Relaxed crystal structures

IrPt3Si2 (P-4m2), relaxed in r2SCAN:
{"group": "P-4m2", "cell": {"a": 4.002, "c": 5.671}, "sites": [["Ir", "1a", 0, 0, 0], ["Pt", "1b", 0.5, 0.5, 0], ["Pt", "1c", 0.5, 0.5, 0.5], ["Pt", "1d", 0, 0, 0.5], ["Si", "2g", 0, 0.5, 0.2409]]}

OsPt3Si2 (P-4m2), relaxed in r2SCAN:
{"group": "P-4m2", "cell": {"a": 4.004, "c": 5.69}, "sites": [["Os", "1a", 0, 0, 0], ["Pt", "1b", 0.5, 0.5, 0], ["Pt", "1c", 0.5, 0.5, 0.5], ["Pt", "1d", 0, 0, 0.5], ["Si", "2g", 0, 0.5, 0.2379]]}

RhPt3Si2 (P-4m2), relaxed in r2SCAN:
{"group": "P-4m2", "cell": {"a": 3.997, "c": 5.655}, "sites": [["Rh", "1a", 0, 0, 0], ["Pt", "1b", 0.5, 0.5, 0], ["Pt", "1c", 0.5, 0.5, 0.5], ["Pt", "1d", 0, 0, 0.5], ["Si", "2g", 0, 0.5, 0.2411]]}

Ir3GeSi2 (Pnma), relaxed in r2SCAN:
{"group": "Pnma", "cell": {"a": 5.569, "b": 9.948, "c": 6.309}, "sites": [["Ir", "4c", 0.0025, 0.25, 0.2025], ["Ir", "8d", 0.0008, 0.5651, 0.2074], ["Ge", "4c", 0.188, 0.25, 0.5814], ["Si", "8d", 0.1857, 0.5875, 0.5582]]}

Ir3PdSi2 (P-4m2), relaxed in r2SCAN:
{"group": "P-4m2", "cell": {"a": 3.975, "c": 5.624}, "sites": [["Pd", "1a", 0, 0, 0], ["Ir", "1b", 0.5, 0.5, 0], ["Ir", "1c", 0.5, 0.5, 0.5], ["Ir", "1d", 0, 0, 0.5], ["Si", "2g", 0, 0.5, 0.2585]]}

IrPt3Si2 (P-4m2), relaxed in PBEsol:
{"group": "P-4m2", "cell": {"a": 3.99, "c": 5.654}, "sites": [["Ir", "1a", 0, 0, 0], ["Pt", "1b", 0.5, 0.5, 0], ["Pt", "1c", 0.5, 0.5, 0.5], ["Pt", "1d", 0, 0, 0.5], ["Si", "2g", 0, 0.5, 0.2415]]}

Ir3BeSi2 (P-3m1), relaxed in r2SCAN:
{"group": "P-3m1", "cell": {"a": 4.098, "c": 5.108}, "sites": [["Be", "1a", 0, 0, 0], ["Ir", "1b", 0, 0, 0.5], ["Ir", "2d", "1/3", "2/3", 0.8319], ["Si", "2d", "1/3", "2/3", 0.3125]]}

RhIr3Si2 (P-4m2), relaxed in r2SCAN:
{"group": "P-4m2", "cell": {"a": 3.96, "c": 5.603}, "sites": [["Rh", "1a", 0, 0, 0], ["Ir", "1b", 0.5, 0.5, 0], ["Ir", "1c", 0.5, 0.5, 0.5], ["Ir", "1d", 0, 0, 0.5], ["Si", "2g", 0, 0.5, 0.2498]]}

IrPt3Si2 (Pmmm), relaxed in r2SCAN:
{"group": "Pmmm", "cell": {"a": 5.69, "b": 3.99, "c": 8.004}, "sites": [["Ir", "2k", 0.2466, 0.5, 0], ["Pt", "2l", 0.2532, 0.5, 0.5], ["Pt", "4w", 0.2499, 0, 0.2521], ["Si", "1a", 0, 0, 0], ["Si", "1c", 0, 0, 0.5], ["Si", "2t", 0.5, 0.5, 0.2372]]}

RhIr3Si2 (P21/m), relaxed in r2SCAN:
{"group": "P2_1/m", "cell": {"a": 5.357, "b": 3.971, "c": 7.542, "beta": 89.64}, "sites": [["Rh", "2e", 0.0276, 0.25, 0.6974], ["Ir", "2e", 0.5238, 0.25, 0.798], ["Ir", "2e", 0.1628, 0.25, 0.074], ["Ir", "2e", 0.6602, 0.25, 0.4295], ["Si", "2e", 0.7138, 0.25, 0.1012], ["Si", "2e", 0.2132, 0.25, 0.395]]}

IrPt3Si2 (Pmn21), relaxed in r2SCAN:
{"group": "Pmn2_1", "cell": {"a": 3.995, "b": 8.011, "c": 5.671}, "sites": [["Ir", "2a", 0, 0.8754, 0], ["Pt", "2a", 0, 0.8724, 0.503], ["Pt", "2a", 0, 0.3754, -0.0045], ["Pt", "2a", 0, 0.3772, 0.492], ["Si", "2a", 0, 0.1191, 0.2553], ["Si", "2a", 0, 0.6312, 0.2404]]}

IrPt3Si2 (P-62m), relaxed in r2SCAN:
{"group": "P-62m", "cell": {"a": 6.383, "c": 7.363}, "sites": [["Ir", "3f", 0.2735, 0, 0], ["Pt", "3g", 0.2706, 0, 0.5], ["Pt", "6i", 0.6134, 0, 0.2522], ["Si", "2c", "1/3", "2/3", 0], ["Si", "2d", "1/3", "2/3", 0.5], ["Si", "2e", 0, 0, 0.2406]]}

IrPt3Si2 (I-42d), relaxed in r2SCAN:
{"group": "I-42d", "cell": {"a": 5.665, "c": 11.309}, "sites": [["Ir", "4a", 0, 0, 0], ["Pt", "4b", 0, 0, 0.5], ["Pt", "8c", 0, 0, 0.2528], ["Si", "8d", 0.2385, 0.25, 0.125]]}
